Relaxed surfaces of LiCaAsO4 (P31c)

Miller indices refer to the conventional cell with roughly a = 7.8 Å, c = 10.3 Å. A slab's termination, or an adsorbate's site, needn't be the most stable one. Unless it was free, the lattice is the bulk crystal's, which may come from another functional.

A (10-11) slab (12 As, 12 Ca, 12 Li and 48 O atoms), relaxed in r2SCAN with the first 35 atoms held:
84
Lattice="7.6658 0 0 3.8329 12.3603 0 0 0 26.1201" pbc="T T F"
O 6.76 1.707 11.032
O 9.004 5.605 11.044
As 3.833 0.176 11.136
O 6.32 5.598 11.055
O 6.32 11.547 11.418
O 9.004 11.541 11.429
Li 2.695 6.916 11.671
Ca 5.55 3.417 11.883
O 3.833 1.595 12.04
Ca 2.012 3.321 12.034
Ca 7.769 9.503 12.03
As 3.833 9.76 11.992
As 7.666 5.762 12.07
O 10.076 8.857 12.279
Li 6.528 0.303 12.351
O 5.174 8.781 12.399
O 3.833 11.196 12.906
O 7.673 4.353 13.01
O 7.666 7.181 12.974
Li 5.49 12.181 13.11
O 3.833 3.747 13.41
O 2.927 6.315 13.501
O 1.341 1.751 13.733
O 6.243 1.675 13.853
As 3.833 5.174 14.319
O 7.666 9.333 14.343
O 6.991 11.973 14.322
Ca 3.936 1.723 14.543
O 5.414 5.687 14.488
Ca 5.845 7.905 14.54
Ca 9.383 7.809 14.69
As 7.666 1.797 14.792
Li 7.147 4.893 14.85
Li 10.979 11.122 14.773
O 3.84 9.227 15.062
Li 5.725 3.571 7.682
O 6.886 10.078 7.718
O 7.555 7.274 7.863
O 5.177 5.137 8.284
O 2.387 5.048 8.383
As 7.621 8.79 8.514
O 7.156 3.036 8.632
O 7.698 0.297 8.813
O 9.244 9.252 8.804
Ca 7.846 5.351 8.924
As 3.801 5.274 9.246
Ca 5.648 11.122 9.247
Ca 9.716 11.36 9.234
Li 3.243 2.384 9.43
Li 3.085 8.38 9.387
O 3.908 0.454 9.453
As 7.701 1.792 9.627
O 1.594 2.125 10.131
O 3.822 6.79 10.058
O 6.85 8.812 10.058
O 3.844 10.079 10.303
O 3.871 3.953 10.366
Li 5.54 7.438 10.768
As 7.692 10.754 15.232
O 9.271 11.192 15.531
O 7.663 3.211 15.708
O 7.728 0.431 15.833
O 3.192 4.79 15.809
O 7.716 6.631 15.809
Li 1.67 3.803 16.539
O 2.545 1.944 16.594
O 5.241 1.941 16.729
O 6.906 10.5 16.694
As 3.804 9.014 16.763
Li 6.325 3.512 17.042
O 2.491 8.01 17.021
O 5.168 8.082 17.075
Ca 5.603 12.194 17.268
Ca 9.73 12.154 17.428
As 7.631 6.161 17.495
O 3.815 10.554 17.546
O 6.177 5.246 17.585
As 3.835 2.089 17.718
O 8.975 5.167 17.788
Ca 3.746 5.763 17.773
Li 6.738 8.815 17.751
O 3.81 0.55 18.463
O 7.6 7.466 18.514
O 3.831 3.494 18.572

A (10-10) slab (12 As, 12 Ca, 12 Li and 48 O atoms), relaxed in r2SCAN with the first 34 atoms held:
84
Lattice="7.6658 0 0 0 10.4261 0 0 0 28.2976" pbc="T T F"
O 1.581 3.277 11.803
O 0 1.061 11.936
As 0 2.753 11.936
As 0 7.254 11.936
O 0 8.937 11.936
Li 3.314 2.801 12.535
O 3.915 4.764 12.553
O 1.338 6.571 12.717
O 6.32 6.571 12.704
Li 2.695 8.014 12.892
O 5.174 9.977 13.28
O 6.991 3.277 13.372
O 2.41 9.977 13.422
Li 5.49 8.014 13.791
Ca 0.103 10.388 13.979
As 3.833 0.159 14.149
O 3.833 1.861 14.149
As 3.833 5.372 14.149
O 3.833 7.074 14.149
Ca 0.103 5.175 14.319
Li 5.49 2.801 14.506
O 2.41 4.764 14.876
O 6.991 8.49 14.926
O 5.174 4.764 15.017
Li 2.695 2.801 15.406
O 1.338 1.358 15.581
O 6.32 1.358 15.593
O 3.915 9.977 15.744
Li 3.314 8.014 15.763
As 0 2.041 16.362
O 0 3.724 16.362
O 0 6.274 16.362
As 0 7.966 16.362
O 1.581 8.49 16.495
O 3.497 7.488 7.74
O 0.057 7.579 7.835
O 4.575 2.107 8.041
Ca 3.895 5.299 7.971
Li 6.139 1.216 8.108
O 6.196 5.279 8.448
Li 6.682 9.014 8.491
O 1.286 5.072 8.574
As 7.632 6.129 8.56
O 1.959 1.99 8.984
Li 0.553 3.208 9.053
O 7.112 0.216 9.174
As 3.716 7.936 9.339
As 3.575 2.282 9.364
O 5.144 8.769 9.578
O 3.739 3.927 9.797
O 3.936 6.405 10.078
Ca 1.335 0.115 10.222
O 2.44 8.582 10.215
O 7.648 6.365 10.43
O 6.889 3.314 10.557
O 3.912 1.377 10.76
Ca 5.763 0.008 10.943
Ca 5.51 5.066 10.912
Ca 2.204 5.234 10.912
Ca 2.204 0.021 17.385
Ca 5.763 5.221 17.355
Ca 5.51 10.279 17.386
O 3.912 6.59 17.538
O 6.889 8.527 17.74
O 7.648 1.152 17.867
O 2.44 3.369 18.082
Ca 1.335 5.328 18.075
O 3.936 1.192 18.219
O 3.739 9.14 18.5
O 5.144 3.556 18.719
As 3.575 7.495 18.934
As 3.716 2.723 18.959
O 7.112 5.429 19.123
Li 0.553 8.421 19.245
O 1.959 7.203 19.313
As 7.632 0.916 19.737
O 1.286 10.285 19.724
O 6.196 0.066 19.849
Li 6.682 3.801 19.807
Li 6.139 6.429 20.19
Ca 3.895 0.086 20.326
O 4.575 7.32 20.257
O 0.057 2.366 20.462
O 3.497 2.275 20.558

A (10-11) slab (12 As, 12 Ca, 12 Li and 48 O atoms), relaxed in r2SCAN with the first 33 atoms held:
84
Lattice="7.6658 0 0 3.8329 12.3603 0 0 0 25.9196" pbc="T T F"
As 7.666 3.741 10.836
O 1.338 2.746 11.128
O 6.32 2.753 11.118
Li 6.528 10.482 11.371
Ca 9.383 6.982 11.583
Ca 7.769 0.708 11.73
As 3.833 0.966 11.692
O 7.666 5.161 11.74
Ca 5.845 6.886 11.734
As 3.833 9.327 11.769
O 2.41 0.063 11.979
Li 2.695 3.869 12.051
O 9.007 12.347 12.098
O 3.833 2.401 12.606
O 3.84 7.919 12.71
O 3.833 10.747 12.673
Li 5.49 3.386 12.81
O 7.666 7.312 13.11
O 6.76 9.881 13.201
O 5.174 5.317 13.433
O 2.41 5.241 13.552
O 7.666 0.538 14.043
O 6.991 3.178 14.022
As 7.666 8.739 14.018
Ca 7.769 5.289 14.243
O 9.247 9.253 14.188
Ca 9.678 11.471 14.239
Ca 5.55 11.375 14.39
Li 3.314 2.327 14.473
As 3.833 5.363 14.492
Li 3.314 8.458 14.549
O 3.84 0.432 14.762
As 7.666 1.965 14.952
O 3.904 10.905 7.453
O 6.764 1.221 7.592
O 6.291 8.465 8.189
O 9.103 8.976 8.189
As 3.838 12.339 8.261
O 3.384 6.703 8.445
Ca 3.772 8.913 8.399
O 1.586 0.586 8.509
O 3.86 3.934 8.45
Li 6.637 6.624 8.828
Ca 5.645 2.565 8.89
Ca 2.028 2.694 8.87
As 7.68 8.932 9.032
Li 6.926 12.036 9.025
O 7.708 3.924 9.158
As 3.869 5.4 9.322
O 7.557 10.471 9.817
O 5.448 5.612 9.905
O 10.877 12.105 9.853
O 3.881 1.337 10.037
O 7.679 7.659 10.236
Li 9.38 10.968 10.345
O 2.873 5.19 10.688
O 5.177 9.169 10.793
O 10.094 9.203 10.869
O 1.572 2.394 15.331
O 3.872 6.777 15.452
O 3.882 4.023 15.588
O 7.045 8.406 15.559
O 3.85 10.173 15.603
Li 5.563 7.397 16.213
O 6.803 1.641 16.375
O 6.382 5.576 16.396
As 3.732 0.313 16.465
O 9.086 5.542 16.48
Li 2.568 6.993 16.721
O 6.07 11.991 16.807
Ca 5.633 3.432 16.909
O 8.737 11.533 16.929
Ca 2.136 3.424 17.117
As 3.814 9.74 17.247
O 3.905 1.809 17.292
Li 6.525 0.033 17.396
Ca 7.893 9.176 17.441
As 7.696 5.655 17.482
O 10.175 8.68 17.469
O 5.334 9.114 17.698
O 7.68 4.106 18.198
O 3.64 11.099 18.244
Li 5.449 11.21 18.329
O 7.728 7.048 18.374

A (11-21) slab (18 As, 18 Ca, 18 Li and 72 O atoms), relaxed in r2SCAN with the first 56 atoms held:
126
Lattice="12.9409 0 0 -6.1294 11.3973 0 0 0 27.8097" pbc="T T F"
As -0.285 5.327 11.613
O 10.24 1.614 11.675
O -1.628 4.324 11.855
O 6.402 10.63 11.932
O 1.196 9.597 11.951
Ca 2.179 2.56 12.143
Li 7.105 4.952 12.081
O 8.515 6.284 12.135
As 8.869 2.434 12.262
O 2.572 0.146 12.384
Ca -0.707 8.355 12.427
Ca 5.764 8.36 12.42
O -2.953 8.593 12.351
O 7.585 1.342 12.548
Li 5.816 2.378 12.662
O 3.518 8.365 12.67
O -0.859 10.825 12.831
Li 11.305 0.561 12.906
O 3.385 4.864 12.935
O -0.038 6.089 13.105
As -3.912 7.494 13.166
As 3.915 0.238 13.412
O 6.04 4.124 13.474
O 4.162 1.896 13.654
O 9.222 3.234 13.731
O 7.666 8.308 13.75
O 1.111 3.432 13.934
Li 1.616 5.304 13.88
Ca 1.389 10.776 13.942
As 4.669 4.944 14.061
O 9.831 0.176 14.183
O -0.226 1.04 14.15
Ca -2.021 4.871 14.219
Ca -5.081 10.573 14.226
O 5.022 6.591 14.347
O -3.089 6.847 14.469
Li 3.272 7.659 14.461
O 5.611 9.536 14.63
Li 7.472 3.685 14.705
O -0.069 8.622 14.734
O -2.769 11.057 14.903
As 0.288 2.406 14.965
As 4.256 10.347 15.21
O 1.84 6.634 15.272
O -1.075 3.22 15.548
O 4.131 4.253 15.529
O 2.913 9.344 15.453
Ca 6.72 7.58 15.741
Li -1.295 9.972 15.678
O 0.115 11.304 15.732
O 7.718 2.216 15.949
As 0.469 7.454 15.86
Ca 3.493 1.983 16.017
Ca 9.964 1.977 16.024
O 7.113 5.166 15.982
O -0.815 6.362 16.146
Li 4.721 5.217 7.559
O -2.615 10.009 7.686
O 5.231 3.61 8.162
O -0.557 8.135 8.171
O 3.354 1.576 8.365
Li -3.587 11.371 8.379
As -1.914 8.922 8.715
O 4.793 6.426 8.862
Ca 7.237 3.401 9.131
As 4.413 2.499 9.181
O -3.199 7.883 9.209
Li 8.132 8.922 9.173
O 7.469 5.611 9.276
O 11.86 0.235 9.415
Li 0.434 7.295 9.417
As 6.174 6.608 9.811
O 5.833 1.75 9.865
O -4.629 10.686 9.871
O 6.668 8.177 10.079
O -1.459 9.722 10.215
Li 10.335 0.035 10.344
Ca -3.221 6.004 10.275
O 3.197 9.953 10.298
As 0.141 0.069 10.527
O 3.739 3.309 10.5
O 2.021 7.421 10.546
O -0.9 6.56 10.616
Ca 0.166 11.125 10.661
Ca 3.357 5.553 10.79
O 1.094 4.575 11.046
O 0.464 1.644 11.079
Li -1.15 2.583 11.107
O 8.312 3.553 11.106
Li -3.232 10.087 11.079
O 5.65 6.064 11.344
As 2.576 8.811 11.32
O 1.301 1.838 16.143
Li -2.574 7.442 16.281
O -5.105 10.028 16.604
O 4.58 11.101 16.713
As 6.755 1.125 16.814
O 9.743 4.285 16.862
O -2.422 9.208 16.992
As 8.337 5.211 17.178
O 8.778 6.852 17.251
O 0.938 8.058 17.365
Li 6.088 9.999 17.449
O 5.407 1.964 17.477
Ca 5.22 4.471 17.487
Ca -0.773 4.577 17.556
Ca 2.317 9.783 17.708
As -3.739 9.987 17.659
Li 1.001 1.123 17.77
O 5.963 8.141 17.806
Li 2.201 6.507 17.91
O 2.755 0.254 17.977
O 7.668 0.455 18.04
O 3.115 3.243 17.977
O 4.062 6.238 18.247
O 0.335 2.719 18.524
O 7.495 4.937 18.614
O 1.188 5.148 18.742
As 1.741 3.569 18.996
As 4.77 7.599 18.961
O 3.632 8.8 19.138
O -4.237 9.332 19.118
Ca 3.903 1.575 19.318
Ca 7.722 7.359 19.306
O 5.717 7.236 20.282
O 2.387 2.92 20.403

A (11-20) slab (18 As, 18 Ca, 18 Li and 72 O atoms), relaxed in r2SCAN with the first 48 atoms held:
126
Lattice="10.4261 0 0 0 13.2776 0 0 0 26.224" pbc="T T F"
Ca 5.175 3.324 11.048
Li 8.014 6.281 10.988
Li 2.801 6.996 10.988
Ca 10.388 9.954 11.048
Ca 10.388 3.494 11.343
Ca 5.175 9.784 11.343
O 4.764 0.727 11.741
O 9.977 12.55 11.741
O 6.571 5.194 11.818
O 1.358 8.083 11.818
Li 2.801 1.257 12.025
Li 8.014 12.021 12.025
O 3.277 3.123 12.258
O 8.49 10.154 12.258
O 3.277 5.862 12.488
O 8.49 7.416 12.488
Li 8.014 1.614 12.644
Li 2.801 11.663 12.644
As 0.159 0 13.164
O 1.861 0 13.164
As 5.372 0 13.164
O 7.074 0 13.164
O 9.977 1.596 13.245
O 6.571 2.876 13.171
O 1.061 4.426 13.164
As 2.753 4.426 13.164
As 7.254 4.426 13.164
O 8.937 4.426 13.164
As 2.041 8.852 13.164
O 3.724 8.852 13.164
O 6.274 8.852 13.164
As 7.966 8.852 13.164
O 1.358 10.401 13.171
O 4.764 11.682 13.245
Ca 10.388 6.469 13.267
Ca 5.175 6.809 13.267
O 4.764 0.869 14.505
O 6.571 5.207 14.502
O 1.358 8.071 14.502
O 9.977 12.409 14.505
O 3.277 4.293 14.745
O 8.49 8.985 14.745
Li 2.801 0.357 14.821
Li 8.014 12.92 14.821
Ca 10.388 3.315 14.881
Ca 5.175 9.963 14.881
Ca 5.175 3.145 15.176
Ca 10.388 10.133 15.176
Ca 5.237 3.38 7.877
O 9.891 6.145 7.918
O 4.678 7.133 7.918
Ca 0.024 9.898 7.877
O 1.155 1.362 8.028
O 7.549 3.615 8.015
O 2.336 9.662 8.015
O 6.368 11.916 8.028
Li 8.249 5.33 8.191
Li 3.036 7.947 8.191
O 8.549 0.978 8.476
O 3.336 12.299 8.476
O 3.644 2.248 9.065
As 7.816 2.314 9.089
As 2.603 10.964 9.089
O 8.857 11.029 9.065
As 1.932 2.213 9.214
Li 2.71 5.083 9.176
Li 7.923 8.194 9.176
As 7.145 11.064 9.214
O 7.064 6.521 9.284
As 5.36 6.592 9.33
As 0.147 6.685 9.33
O 1.851 6.757 9.284
O 6.148 1.996 9.385
O 4.74 4.952 9.418
O 9.953 8.326 9.418
O 0.935 11.281 9.385
Ca 10.303 0.021 9.49
O 1.434 3.819 9.456
O 6.647 9.459 9.456
Ca 5.09 13.256 9.49
O 8.426 2.717 10.614
O 3.213 10.561 10.614
O 1.403 1.472 10.677
O 9.996 5.85 10.695
O 4.783 7.428 10.695
O 6.616 11.805 10.677
O 10.038 5.95 15.545
O 4.825 7.327 15.545
O 1.483 1.331 15.714
Li 8.062 5.454 15.73
Li 2.849 7.824 15.73
O 6.696 11.947 15.714
O 8.418 3.585 15.992
O 3.205 9.692 15.992
Li 2.734 5.004 16.497
Li 7.947 8.273 16.497
O 6.287 2.14 16.927
O 1.427 3.687 16.939
O 4.866 4.902 16.899
O 10.08 8.376 16.899
O 6.64 9.59 16.939
O 1.074 11.138 16.927
Ca 5.25 0.1 16.971
O 7.112 6.53 17.026
As 5.407 6.551 16.956
As 0.194 6.726 16.956
O 1.899 6.747 17.026
Ca 0.037 13.178 16.971
As 2.002 2.127 17.166
O 3.728 2.132 17.243
O 8.941 11.145 17.243
As 7.215 11.15 17.166
As 7.894 2.648 17.28
As 2.681 10.629 17.28
O 8.801 1.269 17.361
O 3.588 12.009 17.361
O 9.925 6.125 18.337
O 4.712 7.153 18.337
O 1.35 1.19 18.374
Li 8.213 5.468 18.363
Li 3 7.81 18.363
O 6.563 12.088 18.374
Ca 5.198 3.442 18.456
Ca 10.411 9.836 18.456
O 7.537 3.634 18.622
O 2.324 9.644 18.622
